Relaxed point defects in Co2Ni3 (I4/mmm)

Each is one defect in a periodic cell, named by the atoms that it adds and removes. Nearby atoms may have rearranged, and its site needn't be the most stable one. Unless it was free, the lattice is the bulk crystal's, which may come from another functional.

One Co vacancy (Co29Ni45, net moment 87.3 μB), relaxed in r2SCAN:
74
Lattice="9.767 2.4417 0 12.2087 12.2087 0 3.6626 3.6626 8.8824" pbc="T T T"
Co 1.221 1.221 1.786
Co 3.658 3.658 1.793
Co 6.103 3.664 1.791
Co 8.549 3.661 1.788
Co 6.107 6.107 1.793
Co 8.544 6.108 1.788
Co 10.982 6.11 1.783
Co 10.984 8.548 1.786
Co 13.431 8.545 1.791
Co 8.55 8.55 1.777
Co 10.985 10.985 1.779
Co 13.428 10.991 1.788
Co 15.875 10.986 1.788
Co 15.877 13.424 1.783
Co 18.315 13.426 1.786
Ni 2.441 2.441 3.553
Ni 4.886 2.438 3.553
Ni 4.883 4.883 3.554
Ni 7.33 4.88 3.554
Ni 9.769 4.882 3.554
Ni 7.326 7.326 3.557
Ni 9.765 7.326 3.554
Ni 12.205 7.328 3.553
Ni 9.768 9.768 3.558
Ni 12.205 9.772 3.553
Ni 14.647 9.772 3.554
Ni 12.209 12.209 3.564
Ni 14.649 12.211 3.554
Ni 17.093 12.207 3.554
Ni 19.539 14.647 3.553
Ni 3.665 3.665 5.336
Ni 6.114 3.66 5.331
Ni 6.105 6.105 5.333
Ni 8.548 6.096 5.334
Ni 10.989 6.104 5.335
Ni 8.543 8.543 5.339
Ni 10.985 8.549 5.337
Ni 13.427 8.556 5.331
Ni 10.998 10.998 5.345
Ni 13.413 11.005 5.346
Ni 15.863 10.99 5.334
Ni 13.421 13.421 5.342
Ni 15.871 13.431 5.335
Ni 18.316 13.426 5.337
Ni 20.772 15.855 5.346
Co 9.773 4.847 7.093
Co 4.887 4.887 7.085
Co 7.338 4.87 7.089
Co 7.322 7.322 7.09
Co 9.762 7.292 7.088
Co 12.214 7.359 7.086
Co 9.777 9.777 7.096
Co 12.202 9.803 7.094
Co 14.637 9.78 7.089
Co 14.614 12.215 7.093
Co 17.059 12.204 7.088
Co 14.641 14.641 7.088
Co 19.57 14.644 7.094
Co 17.126 14.656 7.086
Ni 3.667 3.667 8.87
Ni 6.105 6.105 8.877
Ni 8.549 6.099 8.88
Ni 10.989 6.106 8.875
Ni 8.542 8.542 8.876
Ni 10.988 8.545 8.878
Ni 13.427 8.551 8.878
Ni 10.989 10.989 8.874
Ni 13.422 10.996 8.868
Ni 15.866 10.99 8.88
Ni 13.428 13.428 8.869
Ni 15.873 13.431 8.875
Ni 18.312 13.43 8.878
Ni 18.318 15.869 8.878
Ni 20.763 15.864 8.868

One Ni vacancy (Co30Ni44, net moment 88.3 μB), relaxed in r2SCAN:
74
Lattice="9.767 2.4417 0 12.2087 12.2087 0 3.6626 3.6626 8.8824" pbc="T T T"
Ni 2.441 2.441 0.001
Ni 4.887 2.44 -0.001
Ni 7.332 2.439 0.001
Ni 7.33 4.88 0
Ni 9.769 4.88 0.002
Ni 7.323 7.323 0.002
Ni 9.764 7.324 0.003
Ni 12.207 7.329 -0.001
Ni 9.767 9.767 0.006
Ni 12.205 9.773 0.001
Ni 14.647 9.771 0
Ni 14.647 12.21 0.002
Ni 17.091 12.206 0.003
Co 1.21 1.21 1.809
Co 8.564 3.646 1.81
Co 3.668 3.668 1.791
Co 6.112 3.663 1.79
Co 6.104 6.104 1.794
Co 8.545 6.098 1.793
Co 10.991 6.103 1.792
Co 8.54 8.54 1.795
Co 10.983 8.549 1.794
Co 13.43 8.554 1.79
Co 11 11 1.811
Co 13.413 11.006 1.81
Co 15.865 10.987 1.793
Co 15.87 13.433 1.792
Co 18.316 13.425 1.794
Ni 4.9 2.443 3.55
Ni 12.21 7.342 3.55
Ni 2.447 2.447 3.551
Ni 9.77 4.843 3.554
Ni 4.888 4.888 3.552
Ni 7.334 4.875 3.553
Ni 7.321 7.321 3.556
Ni 9.766 7.308 3.552
Ni 9.762 9.762 3.555
Ni 12.206 9.807 3.553
Ni 14.642 9.776 3.553
Ni 14.61 12.211 3.554
Ni 17.075 12.208 3.552
Ni 19.574 14.648 3.553
Ni 3.666 3.666 5.324
Ni 6.113 3.66 5.324
Ni 6.105 6.105 5.327
Ni 8.55 6.095 5.327
Ni 10.99 6.099 5.324
Ni 8.543 8.543 5.329
Ni 10.987 8.551 5.325
Ni 13.427 8.555 5.324
Ni 10.995 10.995 5.313
Ni 13.417 11 5.313
Ni 15.862 10.992 5.327
Ni 13.422 13.422 5.312
Ni 15.866 13.431 5.324
Ni 18.318 13.429 5.325
Ni 20.767 15.859 5.313
Co 4.885 4.885 7.086
Co 7.33 4.877 7.083
Co 9.77 4.879 7.09
Co 7.325 7.325 7.089
Co 9.768 7.321 7.088
Co 12.212 7.327 7.084
Co 9.772 9.772 7.083
Co 12.208 9.768 7.09
Co 14.644 9.772 7.083
Co 12.208 12.208 7.077
Co 14.646 12.212 7.09
Co 17.088 12.21 7.088
Co 14.645 14.645 7.08
Co 19.535 14.65 7.09
Co 17.094 14.654 7.084
Ni 3.663 3.663 8.877
Ni 8.548 8.548 8.879
